Relaxed surfaces of Lu3Mn4Ge4 (Immm)

Miller indices refer to the conventional cell with roughly a = 4.1 Å, b = 7.0 Å, c = 13.4 Å. A slab's termination, or an adsorbate's site, needn't be the most stable one. Unless it was free, the lattice is the bulk crystal's, which may come from another functional.

A (011) slab (8 Ge, 6 Lu and 8 Mn atoms), relaxed in r2SCAN:
22
Lattice="4.1193 0 0 2.0597 7.6707 0 0 0 26.2438" pbc="T T F"
Lu 4.119 0.327 7.72
Mn 2.06 4.619 7.784
Ge 2.06 2.199 8.09
Ge 4.119 5.996 8.445
Mn 2.06 0.469 9.879
Lu 4.119 3.271 9.949
Mn 2.06 6.048 10.085
Ge 4.119 0.609 11.376
Ge 2.06 4.281 11.901
Mn 2.06 1.762 12.283
Lu 4.119 6.382 12.387
Lu 4.119 3.384 13.856
Mn 4.119 0.333 13.961
Ge 2.06 5.485 14.342
Ge 2.06 1.487 14.867
Mn 2.06 3.718 16.158
Lu 4.119 6.496 16.295
Mn 4.119 1.626 16.365
Ge 4.119 3.771 17.799
Ge 2.06 7.567 18.154
Lu 2.06 1.769 18.524
Mn 2.06 5.147 18.459

A (121) slab (16 Ge, 12 Lu and 16 Mn atoms), relaxed in r2SCAN:
44
Lattice="7.9424 0 0 -2.6618 9.4834 0 0 0 24.665" pbc="T T F"
Mn 2.078 8.561 7.659
Ge 5.398 1.451 7.842
Ge 1.537 2.65 8.024
Mn -0.86 3.296 8.206
Lu 1.164 5.484 8.235
Mn 6.176 6.058 8.288
Ge 3.757 6.851 8.538
Lu 0.004 0.197 8.617
Lu 4.08 3.893 8.731
Ge -0.163 7.993 8.886
Mn 3.154 1.039 9.02
Mn 5.836 1.977 10.329
Ge 6.488 4.431 10.398
Ge 2.606 5.568 10.736
Lu 2.273 8.545 10.664
Mn 0.186 6.313 10.908
Lu 1.08 2.997 11.012
Lu 5.173 6.939 11.244
Mn -0.674 9.15 11.164
Ge 7.52 0.441 11.394
Ge 3.631 1.553 11.564
Mn 4.291 4.003 11.79
Mn -1.086 4.948 12.874
Ge -0.426 7.398 13.101
Ge 3.627 8.51 13.271
Lu 5.974 2.012 13.42
Mn 1.218 9.285 13.501
Lu 2.125 5.954 13.653
Mn 3.019 2.638 13.757
Ge 0.599 3.383 13.929
Lu 0.932 0.407 14.001
Ge 4.66 4.52 14.266
Mn 5.311 6.974 14.336
Mn 0.051 7.913 15.644
Ge 3.369 0.959 15.779
Lu -0.875 5.058 15.934
Lu 3.201 8.754 16.048
Ge -0.552 2.1 16.127
Mn 4.971 2.894 16.376
Lu 2.041 3.467 16.43
Mn 4.065 5.655 16.459
Ge 1.668 6.301 16.64
Ge 5.749 7.501 16.823
Mn 1.127 0.39 17.006

A (001) slab (8 Ge, 6 Lu and 8 Mn atoms, net moment 1.2 μB), relaxed in r2SCAN with the first 8 atoms held:
22
Lattice="4.1193 0 0 0 7.0671 0 0 0 27.1836" pbc="T T F"
Lu 0 3.534 11.082
Lu 0 0 12.755
Ge 2.06 2.177 12.755
Ge 2.06 4.891 12.755
Lu 0 3.534 14.428
Mn 2.06 1.359 15.142
Mn 2.06 5.709 15.142
Ge 0 0 15.754
Lu 2.06 0 7.634
Mn 0 2.127 8.367
Mn 0 4.94 8.367
Ge 2.06 3.534 8.836
Ge 0 0 9.792
Mn 2.06 1.368 10.351
Mn 2.06 5.699 10.351
Ge 2.06 3.534 16.516
Mn 0 2.139 17.177
Mn 0 4.928 17.177
Lu 2.06 0 18.104
Lu 2.06 3.534 19.434
Ge 0 1.408 19.606
Ge 0 5.659 19.606

A (015) slab (20 Ge, 15 Lu and 20 Mn atoms), relaxed in r2SCAN:
55
Lattice="4.1193 0 0 2.0597 18.9342 0 0 0 27.009" pbc="T T F"
Mn 2.06 4.258 7.66
Ge 2.06 11.4 7.872
Ge 2.06 1.766 7.985
Lu 4.119 17.251 8.166
Mn 4.119 0.461 8.424
Ge 4.119 5.531 8.544
Mn 2.06 7.025 8.615
Lu 4.119 9.566 8.675
Lu 4.12 13.197 8.669
Mn 4.119 2.984 9.069
Ge 2.06 15.281 9.057
Ge 2.06 17.679 10.216
Mn 2.06 11.043 10.347
Lu 2.06 4.76 10.628
Mn 4.119 7.058 10.671
Ge 2.06 8.538 10.676
Lu 2.06 0.852 10.931
Mn 2.06 13.621 11.137
Lu 4.119 15.811 11.242
Ge 4.119 12.148 11.382
Ge 4.119 2.883 11.625
Mn 4.119 9.584 11.803
Ge 4.119 5.437 12.663
Mn 2.06 17.608 12.73
Lu 2.06 11.386 13.342
Ge 2.06 15.096 13.277
Mn 4.119 1.239 13.546
Lu 2.06 7.444 13.505
Mn 4.119 13.648 13.465
Lu 2.06 3.501 13.668
Ge 4.119 18.725 13.733
Ge 4.119 9.45 14.347
Mn 4.119 16.213 14.281
Mn 4.119 5.304 15.207
Ge 4.119 12.004 15.385
Ge 4.119 2.739 15.628
Lu 2.06 18.01 15.769
Mn 2.06 1.266 15.873
Lu 2.06 14.036 16.079
Ge 2.06 6.349 16.334
Mn 4.119 7.829 16.339
Lu 2.06 10.127 16.383
Mn 2.06 3.844 16.664
Ge 4.119 16.142 16.795
Mn 4.119 11.903 17.941
Ge 4.119 18.541 17.953
Lu 4.119 1.691 18.341
Lu 4.119 5.322 18.335
Mn 2.06 7.862 18.395
Ge 4.119 9.356 18.467
Mn 4.119 14.426 18.587
Lu 2.06 16.571 18.844
Ge 2.06 13.121 19.025
Ge 2.06 3.488 19.139
Mn 2.06 10.629 19.35
